Relaxed structures from a DFT study of interstitial H in amorphous InGaZnO4 of low density (5.53 g/cm³)

They can include metastable forms and reference structures, such as a clean host or a free molecule. Learned potentials proposed many of the starting structures, and made any amorphous part.

A periodic cell (Ga24HIn24O96Zn24, charge +1), relaxed in r2SCAN:
169
Lattice="13.157 0 0 0 13.157 0 0 0 13.157" pbc="T T T"
O 10.509 9.789 0.086
O 7.882 12.241 0.133
Zn 3.592 12.945 0.334
O 8.775 4.911 0.378
In 4.819 8.416 0.4
Zn 0.419 13.096 0.427
O 2.577 4.766 0.599
O 3.339 1.659 0.697
O 6.423 1.715 0.687
Zn 4.929 2.882 0.716
Ga 9.425 13.101 0.731
In 7.91 3.103 0.815
In 2.228 10.224 0.77
O 10.801 6.887 0.888
Zn 9.463 8.342 0.976
In 6.916 6.209 1.147
Ga 12.03 10.242 1.082
In 6.232 11.417 1.11
O 3.137 8.507 1.532
O 4.082 11.475 1.502
O 12.399 11.988 1.549
O 0.705 6.394 1.582
O 5.913 4.401 1.689
In 10.506 4.832 1.684
Ga 0.037 2.48 1.811
O 11.495 2.954 2.032
O 5.838 7.798 2.201
Ga 1.962 5.296 2.312
Zn 12.295 7.214 2.314
O 9.71 0.286 2.444
O 0.938 0.925 2.363
Zn 2.63 1.962 2.501
O 11.924 9.124 2.582
O 1.452 10.723 2.64
O 1.334 3.547 2.739
O 8.178 6.391 2.732
O 8.883 3.565 2.752
O 9.051 9.02 2.766
O 6.651 10.895 3.027
Zn 10.143 2.072 3.053
O 4.236 2.844 3.214
Ga 4.895 4.57 3.246
O 3.528 5.813 3.176
O 11.528 5.64 3.34
In 3.999 8.02 3.378
Zn 3.622 11.841 3.384
In 0.278 12.333 3.409
In 7.411 8.19 3.697
O 4.947 0.132 3.832
Ga 10.532 9.38 3.786
In 8.113 5.018 4.235
O 1.976 7.951 4.152
Ga 1.784 9.8 4.2
Ga 6.417 12.204 4.247
Zn 9.844 12.676 4.195
O 3.63 10.057 4.301
O 2.155 12.546 4.496
Ga 4.612 1.739 4.669
O 5.926 4.989 4.731
O 10.161 10.905 4.73
Ga 12.295 4.844 4.796
O 10.12 1.544 4.931
Zn 1.469 3.265 4.878
O 5.609 8.275 4.88
O 7.936 13.032 4.9
O 12.12 13.003 4.918
O 1.025 5.193 4.989
O 12.679 2.997 5.169
O 0.404 10.41 5.209
O 11.038 8.402 5.276
O 2.857 2.014 5.389
O 8.158 6.902 5.361
Ga 1.869 6.769 5.553
In 8.187 1.786 5.682
Ga 11.788 1.485 5.808
O 5.981 2.163 5.778
Zn 5.457 6.625 5.8
Zn 4.912 9.913 5.762
O 8.274 3.834 5.916
O 5.906 11.517 5.881
Ga 2.258 0.353 6.014
Zn 12.724 8.911 6.053
O 11.482 5.599 6.244
O 3.534 6.507 6.3
In 9.93 7.026 6.423
Zn 12.928 11.853 6.368
Zn 10.182 10.416 6.545
O 0.682 7.553 6.71
In 6.375 3.95 6.81
O 0.664 0.323 6.943
Zn 7.331 12.255 6.863
O 11.952 10.563 7.542
O 3.244 0.051 7.588
O 8.142 0.851 7.587
O 11.204 1.427 7.613
O 5.92 5.879 7.606
In 12.98 5.914 7.736
O 9.695 8.82 7.681
O 4.332 10.133 7.653
O 8.768 11.311 7.731
O 8.96 6.008 8.144
O 6.92 8.568 8.052
Zn 9.744 0.007 8.311
In 3.61 6.051 8.321
Ga 4.25 11.864 8.265
Ga 7.324 6.76 8.479
O 6.653 3.057 8.644
O 1.608 5.593 8.604
Ga 8.356 9.719 8.591
O 6.036 12.559 8.62
O 0.684 2.615 8.71
O 11.582 7.126 8.687
Ga 12.001 2.649 8.788
O 11.668 4.457 8.794
Zn 11.326 8.972 8.81
Ga 5.256 9.069 8.817
In 1.544 0.746 8.908
Ga 7.028 1.283 9.067
Ga 10.457 5.764 9.212
Zn 12.279 11.558 9.245
O 3.856 4.278 9.326
H 6.386 11.937 9.286
O 4.058 7.811 9.452
Zn 1.859 3.939 9.559
O 10.615 12.4 9.829
O 0.685 12.321 9.861
O 3.68 11.754 10.049
O 6.088 10.007 10.145
O 7.13 6.927 10.299
O 8.225 0.66 10.368
In 5.476 3.549 10.375
O 8.849 9.708 10.388
O 5.723 1.435 10.507
O 11.494 2.281 10.547
O 1.454 9.304 10.504
O 11.834 9.872 10.461
O 2.627 1.473 10.611
Zn 4.156 0.369 10.782
Ga 2.901 8.239 10.867
Zn 1.902 11.275 10.877
O 10.043 5.978 10.984
In 10.144 0.928 11.176
O 1.073 4.077 11.387
In 7.308 8.76 11.429
Ga 13.088 8.96 11.484
Zn 4.913 10.825 11.465
In 10.225 10.872 11.463
In 8.101 5.615 11.624
O 7.072 3.88 11.661
O 2.659 6.635 11.743
O 12.738 7.17 11.704
Zn 12.469 3.217 11.875
In 6.989 0.681 12.128
O 4.238 3.707 12.127
O 3.599 9.466 12.101
In 2.285 2.643 12.313
Ga 11.223 6.33 12.341
O 5.188 12.57 12.338
Ga 3.866 5.465 12.588
O 10.642 12.595 12.571
In 0.892 5.791 12.691
O 5.335 6.514 12.83
O 1.923 12.061 12.783
O 8.067 7.497 12.923
O 6.221 9.803 12.915
O 9.079 1.6 12.962
O 11.996 4.751 12.963
O 0.329 1.959 13.15
O 0.282 9.657 13.154

A periodic cell (Ga24HIn24O96Zn24, charge +1), relaxed in HSE06:
169
Lattice="13.157 0 0 0 13.157 0 0 0 13.157" pbc="T T T"
O 0.282 9.67 0.009
O 10.506 9.798 0.096
O 7.846 12.268 0.135
Zn 3.594 12.957 0.324
O 8.782 4.902 0.37
In 4.814 8.428 0.405
Zn 0.429 13.1 0.43
O 6.435 1.753 0.647
O 2.579 4.778 0.59
O 3.353 1.683 0.675
Zn 4.943 2.917 0.66
Ga 9.399 13.104 0.717
In 7.935 3.101 0.803
In 2.221 10.242 0.791
O 10.788 6.868 0.882
Zn 9.462 8.34 0.981
In 6.889 6.207 1.131
Ga 12.028 10.248 1.091
In 6.219 11.422 1.105
O 3.15 8.547 1.544
O 4.082 11.503 1.507
O 0.707 6.389 1.571
O 12.414 11.989 1.555
O 5.889 4.413 1.68
In 10.512 4.818 1.677
Ga 0.048 2.485 1.802
O 11.506 2.953 2.03
O 5.83 7.798 2.198
Ga 1.967 5.298 2.301
Zn 12.286 7.202 2.295
O 9.7 0.28 2.425
O 0.955 0.935 2.35
Zn 2.648 1.994 2.473
O 11.895 9.116 2.575
O 1.336 3.553 2.731
O 8.889 3.557 2.735
O 8.136 6.354 2.719
O 1.447 10.729 2.657
O 9.031 8.989 2.79
Zn 10.149 2.059 3.041
O 6.657 10.968 3.012
Ga 4.888 4.576 3.243
O 3.525 5.821 3.169
O 4.218 2.864 3.26
O 11.521 5.627 3.333
In 4.003 8.028 3.374
Zn 3.629 11.855 3.397
In 0.296 12.36 3.404
In 7.408 8.126 3.696
Ga 10.516 9.384 3.786
O 4.927 0.159 3.876
In 8.101 4.99 4.218
O 2.008 7.963 4.179
Ga 1.806 9.813 4.212
Zn 9.771 12.66 4.168
O 3.648 10.062 4.296
Ga 6.397 12.234 4.255
O 2.15 12.544 4.511
Ga 4.597 1.765 4.71
O 5.931 4.987 4.718
O 10.172 10.916 4.724
Ga 12.292 4.853 4.798
O 10.106 1.523 4.92
Zn 1.458 3.266 4.888
O 5.613 8.251 4.872
O 12.171 13.021 4.921
O 7.913 13.054 4.91
O 1.018 5.196 4.985
O 12.66 3.009 5.175
O 0.435 10.387 5.238
O 8.186 6.87 5.332
O 11.018 8.431 5.295
O 2.841 2.014 5.423
Ga 1.874 6.76 5.556
In 8.19 1.783 5.704
Ga 11.77 1.485 5.79
O 5.979 2.186 5.8
Zn 5.436 6.601 5.8
Zn 4.931 9.904 5.756
O 8.273 3.822 5.896
O 5.918 11.508 5.877
Ga 2.262 0.344 6.032
Zn 12.735 8.89 6.037
O 11.489 5.631 6.239
O 3.529 6.485 6.317
In 9.923 7.025 6.413
Zn 12.946 11.84 6.361
Zn 10.2 10.391 6.539
O 0.683 7.534 6.709
In 6.4 3.956 6.82
Zn 7.331 12.244 6.874
O 0.691 0.284 6.98
O 3.257 0.04 7.597
O 8.142 0.843 7.596
O 11.204 1.424 7.598
O 5.947 5.873 7.603
O 11.954 10.567 7.557
In 12.973 5.917 7.742
O 9.711 8.8 7.697
O 4.351 10.122 7.653
O 8.776 11.29 7.719
O 8.976 6.023 8.144
O 6.933 8.569 8.069
In 3.589 6.048 8.329
Ga 4.256 11.849 8.264
Zn 9.753 13.149 8.301
Ga 7.335 6.761 8.486
O 6.679 3.07 8.647
O 1.602 5.554 8.565
Ga 8.378 9.708 8.597
O 6.036 12.549 8.627
O 0.671 2.582 8.735
O 11.619 7.114 8.746
Ga 11.991 2.639 8.787
O 11.655 4.445 8.763
Zn 11.361 8.964 8.802
Ga 5.26 9.057 8.823
In 1.545 0.726 8.918
Ga 7.042 1.299 9.071
Ga 10.466 5.758 9.212
O 3.868 4.282 9.31
Zn 12.275 11.557 9.264
H 6.386 11.933 9.29
O 4.042 7.806 9.442
Zn 1.857 3.919 9.543
O 10.606 12.4 9.837
O 0.677 12.326 9.885
O 3.679 11.748 10.041
O 6.068 9.981 10.163
O 7.154 6.938 10.301
O 8.22 0.681 10.383
In 5.482 3.562 10.358
O 8.827 9.73 10.402
O 5.728 1.454 10.493
O 11.469 2.283 10.545
O 1.448 9.299 10.519
O 11.831 9.864 10.477
O 2.629 1.466 10.607
Zn 4.169 0.371 10.747
Ga 2.899 8.241 10.869
Zn 1.904 11.273 10.879
O 10.052 5.956 10.985
In 10.138 0.921 11.175
O 1.082 4.073 11.386
In 7.3 8.762 11.434
Ga 13.088 8.96 11.503
Zn 4.902 10.824 11.468
In 10.228 10.859 11.465
O 7.05 3.932 11.644
In 8.115 5.629 11.626
O 2.643 6.635 11.731
O 12.74 7.176 11.74
Zn 12.478 3.206 11.866
In 6.974 0.682 12.118
O 4.224 3.729 12.095
O 3.598 9.457 12.105
In 2.291 2.641 12.293
Ga 11.227 6.316 12.34
O 5.179 12.582 12.319
Ga 3.853 5.478 12.572
O 10.604 12.583 12.561
In 0.892 5.782 12.688
O 5.308 6.534 12.838
O 1.93 12.056 12.793
O 8.049 7.493 12.924
O 6.216 9.803 12.926
O 9.089 1.606 12.959
O 12.006 4.745 12.956
O 0.344 1.964 13.147

A periodic cell (Ga24HIn24O96Zn24, charge -1), relaxed in r2SCAN:
169
Lattice="13.157 0 0 0 13.157 0 0 0 13.157" pbc="T T T"
O 10.615 9.706 0.053
In 4.83 8.415 0.335
Zn 3.596 12.958 0.306
O 8.765 4.965 0.357
O 7.818 12.44 0.383
Zn 0.416 13.108 0.387
O 6.417 1.791 0.648
O 2.558 4.791 0.579
O 3.341 1.678 0.667
Zn 4.924 2.93 0.658
Ga 9.472 0.025 0.76
In 7.924 3.142 0.758
In 2.255 10.244 0.76
O 10.81 6.878 0.891
Zn 9.488 8.357 0.966
In 6.906 6.228 1.136
Ga 12.083 10.211 1.054
In 6.205 11.395 1.116
O 3.164 8.518 1.506
O 4.064 11.522 1.527
O 12.459 11.958 1.501
O 0.693 6.386 1.587
O 5.896 4.419 1.681
In 10.498 4.856 1.685
Ga 0.055 2.487 1.803
O 11.538 3.017 2.05
O 5.84 7.823 2.159
O 0.953 0.928 2.328
Ga 1.966 5.3 2.308
O 9.991 0.343 2.42
Zn 12.299 7.213 2.355
Zn 2.655 1.944 2.488
O 11.984 9.126 2.571
O 1.479 10.704 2.646
O 1.379 3.537 2.726
O 8.904 3.589 2.721
O 8.158 6.41 2.72
O 9.103 9.002 2.768
O 6.648 10.764 2.999
Zn 10.193 2.133 3.104
O 4.287 2.764 3.21
Ga 4.895 4.523 3.246
O 3.541 5.784 3.164
O 11.522 5.641 3.359
In 4.014 8.017 3.351
Zn 3.663 11.835 3.428
In 0.299 12.325 3.365
In 7.404 8.249 3.67
Ga 10.593 9.35 3.789
O 5.035 13.145 4.026
O 1.998 7.948 4.133
In 8.099 5.025 4.218
Ga 1.791 9.79 4.216
Ga 6.611 12.088 4.243
Zn 9.985 12.703 4.163
O 3.64 10.062 4.338
O 2.161 12.621 4.448
Ga 4.67 1.672 4.682
O 5.916 4.959 4.729
O 10.208 10.893 4.689
O 8.049 13.124 4.66
Ga 12.316 4.835 4.798
O 5.588 8.228 4.846
O 12.098 13.004 4.825
Zn 1.525 3.293 4.864
O 1.045 5.221 4.936
O 10.215 1.633 4.975
O 12.753 3.004 5.168
O 11.178 8.292 5.172
O 0.456 10.431 5.246
O 8.161 6.9 5.32
O 2.911 2.039 5.403
Ga 1.843 6.8 5.556
In 8.251 1.752 5.675
Ga 11.897 1.475 5.849
O 6.032 2.142 5.767
Zn 5.446 6.598 5.794
Zn 4.96 9.911 5.761
O 6.382 11.15 5.794
O 8.289 3.823 5.885
Ga 2.204 0.406 5.983
Zn 12.672 9.019 6.201
O 11.489 5.548 6.26
O 3.512 6.517 6.297
In 9.958 7.02 6.339
Zn 12.891 11.903 6.317
Zn 10.15 10.522 6.527
O 0.659 7.582 6.712
O 0.542 0.481 6.81
In 6.41 3.914 6.809
Zn 7.178 12.27 7.066
O 9.645 8.828 7.415
O 11.931 10.633 7.448
O 8.168 0.848 7.571
O 11.204 1.439 7.63
O 5.89 5.83 7.598
O 4.385 10.255 7.634
O 3.04 13.134 7.591
O 8.738 11.306 7.742
In 12.943 5.973 7.763
O 6.808 8.506 7.919
O 8.908 6 8.114
In 3.594 6.061 8.313
Ga 4.284 11.983 8.307
Zn 9.703 13.144 8.333
Ga 8.257 9.639 8.368
O 5.887 12.862 8.409
Ga 7.274 6.748 8.48
O 6.612 3.011 8.642
O 1.581 5.604 8.591
O 0.659 2.629 8.72
O 11.468 7.133 8.653
Ga 11.969 2.659 8.8
O 11.657 4.47 8.83
Ga 5.232 9.112 8.79
In 1.452 0.738 8.891
Ga 6.896 1.19 9.037
Zn 10.832 8.835 9.09
Ga 10.387 5.731 9.186
Zn 12.211 11.442 9.227
O 3.829 4.302 9.343
O 3.997 7.863 9.394
Zn 1.837 3.955 9.551
O 0.635 12.267 9.784
O 10.582 12.371 9.827
O 9.071 9.262 9.998
O 6.149 9.966 10.104
O 3.683 11.76 10.069
O 7.075 6.986 10.284
O 8.172 0.685 10.367
In 5.481 3.565 10.362
O 1.414 9.32 10.474
O 11.762 9.876 10.483
O 2.565 1.431 10.608
O 5.678 1.474 10.586
O 11.479 2.261 10.554
Zn 4.141 0.379 10.788
Ga 2.871 8.272 10.84
Zn 1.889 11.291 10.842
O 10.014 5.986 10.969
In 10.112 0.894 11.153
O 1.053 4.09 11.378
In 7.485 8.916 11.394
Zn 4.98 10.827 11.402
Ga 13.051 8.982 11.468
In 10.069 10.838 11.478
In 8.051 5.708 11.611
O 7.049 3.957 11.659
O 2.634 6.661 11.719
O 12.712 7.181 11.683
Zn 12.443 3.221 11.866
H 8.313 10.711 11.886
In 6.978 0.674 12.14
O 4.202 3.728 12.093
O 3.595 9.488 12.061
In 2.268 2.645 12.283
Ga 11.196 6.337 12.327
O 5.197 12.552 12.35
Ga 3.838 5.483 12.558
O 10.612 12.592 12.572
In 0.867 5.809 12.684
O 5.322 6.499 12.813
O 1.928 12.075 12.754
O 11.986 4.762 12.937
O 8.064 7.552 12.908
O 6.191 9.827 12.886
O 9.124 1.658 12.953
O 0.321 1.97 13.134
O 0.344 9.63 13.136

A periodic cell (Ga24HIn24O96Zn24, charge -1), relaxed in HSE06:
169
Lattice="13.157 0 0 0 13.157 0 0 0 13.157" pbc="T T T"
O 10.618 9.719 0.082
In 4.83 8.429 0.349
O 7.799 12.461 0.348
Zn 3.587 12.967 0.294
O 8.771 4.953 0.353
Zn 0.419 13.114 0.382
O 3.352 1.698 0.644
O 6.432 1.821 0.615
Zn 4.938 2.958 0.615
O 2.563 4.806 0.569
Ga 9.45 0.029 0.743
In 7.95 3.136 0.75
In 2.25 10.262 0.784
O 10.798 6.855 0.887
Zn 9.493 8.357 0.976
In 6.888 6.224 1.119
Ga 12.091 10.219 1.076
In 6.189 11.421 1.088
O 3.183 8.557 1.522
O 4.046 11.542 1.52
O 12.473 11.966 1.507
O 0.7 6.388 1.573
O 5.876 4.433 1.667
In 10.496 4.846 1.691
Ga 0.063 2.5 1.793
O 11.544 3.019 2.043
O 5.843 7.815 2.164
O 0.965 0.948 2.319
Ga 1.975 5.31 2.292
Zn 12.295 7.203 2.336
O 9.969 0.332 2.402
Zn 2.667 1.983 2.456
O 11.955 9.115 2.574
O 1.375 3.555 2.718
O 8.908 3.577 2.71
O 8.128 6.356 2.709
O 1.453 10.697 2.663
O 9.081 8.963 2.798
O 6.63 10.866 2.965
Zn 10.202 2.116 3.09
O 4.269 2.799 3.236
Ga 4.891 4.543 3.235
O 3.538 5.801 3.157
O 11.524 5.63 3.357
In 4.023 8.032 3.353
Zn 3.686 11.849 3.432
In 0.321 12.355 3.354
In 7.412 8.155 3.678
Ga 10.576 9.352 3.796
O 5.015 0.044 4.017
Zn 9.954 12.697 4.146
In 8.089 4.987 4.208
O 2.033 7.963 4.166
Ga 1.814 9.806 4.231
Ga 6.587 12.152 4.227
O 3.661 10.07 4.326
O 2.164 12.618 4.449
O 8.035 0.005 4.646
Ga 4.657 1.711 4.7
O 5.921 4.961 4.712
O 10.205 10.898 4.689
Ga 12.316 4.845 4.806
O 5.602 8.21 4.846
O 12.125 13.012 4.812
Zn 1.516 3.303 4.876
O 10.211 1.619 4.967
O 1.037 5.228 4.954
O 12.74 3.014 5.176
O 11.16 8.326 5.202
O 8.194 6.858 5.297
O 0.506 10.414 5.298
O 2.899 2.043 5.418
Ga 1.846 6.8 5.568
In 8.258 1.748 5.691
Zn 4.984 9.912 5.75
Ga 11.891 1.471 5.835
O 6.024 2.163 5.782
Zn 5.421 6.575 5.796
O 6.335 11.22 5.772
O 8.283 3.807 5.876
Ga 2.21 0.403 5.982
Zn 12.688 9.02 6.217
O 11.494 5.578 6.261
O 3.506 6.503 6.319
In 9.957 7.02 6.335
Zn 12.905 11.902 6.305
Zn 10.166 10.488 6.527
O 0.66 7.569 6.725
O 0.559 0.473 6.814
In 6.426 3.911 6.822
Zn 7.17 12.261 7.078
O 9.66 8.802 7.444
O 11.928 10.654 7.451
O 8.168 0.839 7.573
O 11.209 1.424 7.616
O 5.915 5.819 7.594
O 4.412 10.243 7.635
O 3.046 13.121 7.588
O 8.728 11.281 7.724
In 12.936 5.977 7.772
O 6.821 8.501 7.934
O 8.924 6.006 8.117
In 3.573 6.058 8.325
Ga 4.289 11.969 8.299
Zn 9.707 13.122 8.321
Ga 8.271 9.626 8.377
O 5.884 12.86 8.427
Ga 7.286 6.742 8.484
O 6.626 3.011 8.645
O 1.574 5.569 8.559
O 0.648 2.592 8.742
O 11.497 7.11 8.725
Ga 11.962 2.638 8.796
O 11.646 4.445 8.795
Ga 5.237 9.096 8.797
In 1.455 0.717 8.881
Ga 6.899 1.192 9.036
Zn 10.822 8.801 9.136
Ga 10.394 5.706 9.187
Zn 12.199 11.432 9.243
O 3.841 4.304 9.326
O 3.985 7.858 9.389
Zn 1.835 3.934 9.534
O 0.63 12.264 9.779
O 10.562 12.363 9.838
O 9.062 9.273 10.014
O 6.138 9.938 10.123
O 3.682 11.751 10.058
In 5.485 3.573 10.348
O 7.101 6.986 10.284
O 8.165 0.703 10.377
O 1.409 9.315 10.494
O 11.757 9.869 10.512
O 2.565 1.419 10.598
O 5.676 1.49 10.58
O 11.457 2.258 10.55
Zn 4.152 0.376 10.752
Ga 2.87 8.274 10.846
Zn 1.886 11.292 10.837
O 10.024 5.95 10.973
In 10.102 0.888 11.15
O 1.067 4.082 11.375
In 7.479 8.911 11.404
Zn 4.967 10.821 11.404
Ga 13.053 8.982 11.494
In 10.071 10.83 11.502
O 7.027 3.999 11.643
In 8.067 5.712 11.612
O 2.621 6.657 11.704
O 12.711 7.185 11.719
Zn 12.454 3.207 11.855
H 8.325 10.67 11.932
In 6.963 0.684 12.125
O 4.192 3.748 12.067
O 3.596 9.476 12.067
In 2.278 2.638 12.258
Ga 11.203 6.314 12.329
O 5.189 12.559 12.338
Ga 3.83 5.496 12.543
O 10.591 12.591 12.565
In 0.869 5.798 12.678
O 5.298 6.521 12.825
O 1.924 12.071 12.756
O 9.141 1.668 12.949
O 12.006 4.754 12.931
O 8.055 7.542 12.909
O 6.186 9.829 12.896
O 0.337 1.976 13.131
O 0.347 9.64 13.154

A periodic cell (Ga24HIn24O96Zn24, charge +1), relaxed in r2SCAN:
169
Lattice="13.157 0 0 0 13.157 0 0 0 13.157" pbc="T T T"
O 0.268 9.619 0.024
O 10.477 9.792 0.152
Zn 3.577 12.922 0.273
O 8.794 4.835 0.394
In 4.825 8.444 0.379
Zn 0.393 13.091 0.363
O 3.361 1.644 0.636
Zn 4.966 2.853 0.62
O 2.559 4.784 0.578
O 6.44 1.649 0.695
Ga 9.462 13.115 0.692
In 2.224 10.236 0.77
In 7.921 3.046 0.906
O 10.805 6.892 0.903
Zn 9.446 8.318 1.034
In 6.238 11.48 0.961
Ga 12.029 10.216 1.116
In 6.873 6.184 1.165
O 3.139 8.508 1.503
O 4.054 11.49 1.484
O 12.41 11.975 1.509
O 0.695 6.383 1.591
O 5.927 4.339 1.667
In 10.518 4.826 1.689
Ga 0.072 2.472 1.786
O 11.537 2.967 2.019
O 5.848 7.821 2.173
O 0.974 0.911 2.292
Ga 1.97 5.292 2.314
Zn 12.297 7.21 2.336
O 9.765 0.305 2.402
Zn 2.676 1.928 2.458
O 11.919 9.117 2.635
O 1.428 10.671 2.648
O 1.392 3.517 2.702
O 8.144 6.357 2.738
O 8.913 3.534 2.794
O 9.068 8.963 2.833
O 6.734 10.941 2.823
Zn 10.226 2.07 3.08
O 3.568 5.765 3.146
O 4.297 2.734 3.204
Ga 4.912 4.486 3.237
In 4.012 8.001 3.347
In 0.317 12.333 3.342
O 11.502 5.651 3.36
Zn 3.698 11.842 3.385
In 7.41 8.152 3.735
Ga 10.533 9.383 3.841
O 2.015 7.971 4.146
O 5.035 13.122 4.078
Ga 1.828 9.819 4.233
Ga 6.635 12.1 4.185
Zn 9.958 12.718 4.187
In 8.151 5.015 4.266
O 3.682 10.071 4.301
O 2.173 12.601 4.426
Ga 4.664 1.66 4.692
O 5.939 4.949 4.713
Zn 1.544 3.302 4.826
Ga 12.321 4.855 4.795
O 10.099 10.92 4.754
O 12.094 12.987 4.782
O 8.03 13.109 4.806
O 1.053 5.237 4.857
O 5.585 8.19 4.858
O 10.246 1.597 4.96
O 12.77 3.027 5.129
O 0.502 10.431 5.299
O 2.905 2.035 5.399
O 8.23 6.895 5.366
O 11.028 8.517 5.435
Ga 1.845 6.788 5.53
In 8.28 1.81 5.644
O 6.05 2.144 5.742
Zn 5.012 9.925 5.717
O 6.534 11.04 5.696
Ga 11.964 1.486 5.803
Zn 5.385 6.551 5.783
O 8.307 3.849 5.948
Ga 2.179 0.404 5.952
O 11.517 5.601 6.255
O 3.485 6.467 6.3
Zn 12.756 9.035 6.258
Zn 12.859 11.904 6.295
In 9.947 7.049 6.503
Zn 10.21 10.259 6.505
O 0.685 7.573 6.712
O 0.497 0.515 6.764
In 6.382 3.898 6.795
Zn 7.183 12.351 6.888
O 8.234 0.866 7.535
O 11.907 10.642 7.473
O 11.255 1.609 7.591
O 5.845 5.789 7.596
O 4.415 10.289 7.582
O 2.976 13.116 7.574
O 9.438 8.994 7.734
In 12.936 6.024 7.788
O 6.756 8.425 7.98
O 8.887 5.984 8.149
O 5.849 12.959 8.222
Zn 9.911 0.35 8.262
In 3.565 6.048 8.319
O 8.275 11.411 8.299
Ga 4.281 12.018 8.254
Ga 7.222 6.674 8.484
O 11.342 7.221 8.524
O 6.624 3.019 8.635
O 0.684 2.668 8.719
O 1.552 5.663 8.668
Ga 5.157 9.091 8.738
Ga 7.998 9.656 8.744
Ga 12.014 2.768 8.821
In 1.445 0.766 8.878
O 11.691 4.571 8.889
Ga 6.887 1.197 8.963
Zn 10.809 8.934 9.143
H 8.191 11.963 9.098
Ga 10.373 5.779 9.221
Zn 12.206 11.495 9.221
O 3.812 4.293 9.349
O 3.962 7.861 9.392
Zn 1.835 3.991 9.583
O 10.564 12.447 9.724
O 0.649 12.275 9.76
O 6.221 9.881 10.04
O 3.74 11.737 10.036
O 8.166 0.596 10.274
In 5.464 3.539 10.349
O 7.107 6.826 10.316
O 8.937 9.516 10.43
O 5.681 1.438 10.544
O 11.44 2.323 10.537
O 1.417 9.333 10.513
O 11.755 9.897 10.513
O 2.562 1.408 10.612
Zn 4.137 0.366 10.77
Zn 1.91 11.303 10.815
Ga 2.866 8.26 10.861
O 10.008 6.049 10.991
In 10.092 0.927 11.113
Zn 5.016 10.799 11.348
O 1.042 4.082 11.396
In 7.319 8.624 11.465
Ga 13.06 8.984 11.493
In 10.134 10.881 11.553
O 7.047 3.819 11.666
In 8.105 5.525 11.658
O 2.635 6.65 11.726
O 12.709 7.183 11.665
Zn 12.438 3.217 11.89
O 3.643 9.48 12.042
In 7.011 0.705 12.074
O 4.218 3.718 12.101
In 2.273 2.639 12.283
Ga 11.207 6.35 12.35
O 5.237 12.518 12.338
O 10.696 12.629 12.515
Ga 3.845 5.477 12.572
In 0.875 5.805 12.69
O 1.903 12.043 12.733
O 5.318 6.518 12.828
O 6.244 9.791 12.832
O 9.068 1.601 12.912
O 11.978 4.768 12.954
O 8.078 7.418 12.971
O 0.316 1.954 13.115
O 7.981 12.207 13.146
